Relaxed surfaces of K2MgSiO4 (C2221)

Miller indices refer to the conventional cell with roughly a = 7.8 Å, b = 7.8 Å, c = 7.8 Å. A slab's termination, or an adsorbate's site, needn't be the most stable one. Unless it was free, the lattice is the bulk crystal's, which may come from another functional.

A (110) slab (8 K, 4 Mg, 16 O and 4 Si atoms), relaxed in r2SCAN with the first 14 atoms held:
32
Lattice="5.5436 0 0 0 7.7979 0 0 0 25.3522" pbc="T T F"
Si 3.927 0 11.059
K 4.023 3.899 11.154
O 2.367 7.339 11.265
K 1.261 1.949 11.416
O 4.897 6.517 11.36
Mg 1.169 5.848 11.507
O 4.228 1.281 12.029
O 1.316 5.18 13.324
Mg 4.374 1.949 13.845
K 4.283 5.848 13.936
O 0.647 2.618 13.992
O 3.177 3.44 14.088
K 1.521 0 14.198
Si 1.617 3.899 14.293
K 4.225 5.647 7.849
O 1.297 5.232 7.889
O 0.658 2.597 8.523
Mg 4.414 2.099 8.649
O 3.155 3.45 8.656
Si 1.583 3.938 8.802
K 1.411 7.688 8.765
O 4.12 0.414 9.454
O 1.38 4.303 10.397
O 4.164 0.404 14.955
O 1.424 4.313 15.898
Si 3.961 0.039 16.55
K 4.132 3.789 16.587
Mg 1.129 5.998 16.704
O 2.389 7.349 16.696
O 4.885 6.496 16.829
O 4.246 1.333 17.463
K 1.319 1.748 17.503

A (111) slab (12 K, 6 Mg, 24 O and 6 Si atoms), relaxed in r2SCAN with the first 18 atoms held:
48
Lattice="5.5436 0 0 0.0027 9.5676 0 0 0 28.8932" pbc="T T F"
K 4.023 4.059 12.077
K 1.524 8.686 12.298
Mg 4.374 0.912 13.14
O 4.134 8.571 13.253
Mg 1.169 5.444 13.494
O 0.647 1.371 13.647
O 4.897 6.074 13.761
O 3.177 1.986 14.201
O 2.367 6.799 14.16
Si 3.927 7.293 14.258
Si 1.617 2.241 14.635
O 1.316 3.847 14.587
K 4.283 4.037 15.473
K 1.261 8.674 15.679
O 4.228 7.775 15.791
O 1.41 1.711 16.173
K 4.02 0.847 16.595
K 1.521 5.474 16.816
K 1.56 2.315 7.81
O 4.283 2.244 8.57
Mg 4.551 4.064 8.953
O 0.805 4.569 8.971
Mg 1.277 8.682 9.162
O 5.1 9.361 9.274
O 2.519 0.478 9.438
Si 4.067 0.994 9.629
O 3.26 5.088 9.79
O 1.467 7.024 9.967
Si 1.682 5.41 10.067
K 4.337 7.251 10.918
O 4.253 1.508 11.173
K 1.427 2.276 11.339
O 1.291 4.923 11.571
O 4.085 5.427 17.667
Mg 4.385 7.322 17.665
O 0.698 7.733 18.024
Mg 1.158 2.199 18.078
O 4.924 2.949 18.101
O 2.42 3.565 18.558
O 3.203 8.514 18.631
Si 3.956 4.143 18.694
O 1.172 0.568 19.145
Si 1.615 8.547 19.133
K 4.017 1.226 19.991
O 4.273 4.579 20.217
K 1.365 5.07 20.445
O 1.482 7.797 20.568
K 4.233 7.182 20.813

A (221) slab (16 K, 8 Mg, 32 O and 8 Si atoms), relaxed in r2SCAN with the first 27 atoms held:
64
Lattice="5.5436 0 0 0.0027 16.5517 0 0 0 27.0566" pbc="T T F"
O 4.134 8.844 11.341
O 4.228 1.424 11.389
K 4.023 4.183 11.442
O 3.179 11.973 11.44
Si 1.619 12.336 11.788
K 4.286 14.293 12.104
Mg 1.169 5.902 12.427
O 4.897 6.581 12.512
O 2.367 7.388 12.698
Si 3.927 7.889 12.657
K 1.524 16.042 13.003
Mg 4.374 1.445 13.324
O 1.413 12.246 13.411
K 1.261 9.606 13.647
O 0.647 2.026 13.686
O 1.316 4.664 13.915
O 4.228 8.772 14
O 4.134 16.192 13.953
O 3.177 2.768 14.052
K 4.023 11.531 14.053
Si 1.617 3.132 14.399
K 4.283 5.089 14.716
Mg 1.169 13.25 15.039
O 4.897 13.929 15.124
O 2.367 14.735 15.309
Si 3.927 15.237 15.269
K 1.521 6.838 15.615
K 1.487 1.458 7.941
O 0.752 3.948 8.389
Mg 4.494 3.485 8.452
O 4.199 1.641 8.691
O 1.34 6.62 8.857
O 3.211 4.703 8.964
K 4.272 7.032 9.095
Si 1.623 5.081 9.226
O 5.114 15.961 9.833
O 2.515 0.018 9.919
Si 4.042 0.616 9.974
Mg 1.247 15.209 10.011
K 1.44 8.594 10.518
O 1.339 4.803 10.826
Mg 4.44 10.68 11.093
O 0.676 11.217 11.061
K 1.389 2.249 11.2
O 1.336 13.862 11.28
Mg 4.415 8.814 15.927
O 1.428 2.988 16.039
O 0.726 9.317 16.158
O 4.139 6.977 16.424
K 4.123 2.208 16.544
O 3.236 10.221 16.532
O 1.227 11.939 16.486
O 4.22 16.106 16.612
K 1.285 16.441 16.819
Si 1.642 10.42 16.983
K 4.143 12.656 17.303
Mg 1.134 4.319 17.369
O 4.868 4.71 17.553
O 2.398 5.586 17.82
Si 3.976 6.086 17.804
O 1.494 10.164 18.578
K 4.265 9.598 18.996
O 4.33 6.98 19.088
K 1.411 7.527 19.299

A (101) slab (16 K, 8 Mg, 32 O and 8 Si atoms), relaxed in r2SCAN with the first 28 atoms held:
64
Lattice="7.8417 0 0 0 11.0562 0 0 0 29.1092" pbc="T T F"
O 5.17 10.902 12.592
O 4.394 8.358 12.667
Si 3.921 9.899 12.942
K 0 4.275 13.037
K 1.782 1.375 13.173
Mg 6.188 1.375 13.173
K 2.139 6.903 13.173
Mg 5.574 6.903 13.173
K 0 9.531 13.308
Si 3.921 3.907 13.403
O 4.394 5.448 13.678
O 5.17 2.905 13.753
O 2.672 3.552 14.404
O 3.448 10.166 14.484
O 7.369 0.862 14.625
O 6.593 7.476 14.705
O 0.473 5.58 15.431
O 1.249 8.123 15.356
Si 0 7.121 15.706
K 3.921 1.497 15.801
Mg 1.653 4.125 15.937
K 6.059 4.125 15.937
Mg 2.268 9.653 15.937
K 5.703 9.653 15.937
K 3.921 6.753 16.072
Si 0 1.129 16.167
O 0.473 2.67 16.442
O 1.249 0.126 16.517
K 7.818 4.149 8.121
O 7.069 6.399 9.209
O 6.498 2.245 9.366
O 1.326 2.322 9.776
Si 7.717 1.624 10.232
O 0.034 11.044 10.153
K 5.949 8.971 10.307
K 4.249 1.266 10.453
K 5.531 4.538 10.451
Si 0.025 6.598 10.588
Mg 1.37 9.805 10.613
Mg 1.966 3.787 10.75
O 1.186 5.451 10.794
O 0.674 8.089 10.82
O 7.481 2.027 11.823
O 6.819 6.383 11.839
O 3.464 3.585 11.853
O 2.694 10.276 11.886
O 6.614 0.752 17.223
O 2.898 4.645 17.27
O 7.385 7.443 17.256
O 3.56 9.001 17.286
O 4.595 2.939 18.29
O 5.107 5.577 18.315
Mg 5.887 7.241 18.359
Mg 5.291 1.223 18.496
Si 3.946 4.43 18.522
K 1.61 6.49 18.658
K 0.329 9.762 18.656
K 2.028 2.057 18.802
Si 3.796 9.404 18.877
O 3.955 11.04 18.956
O 5.247 8.706 19.333
O 2.577 8.783 19.743
O 3.148 4.629 19.901
K 3.897 6.879 20.988
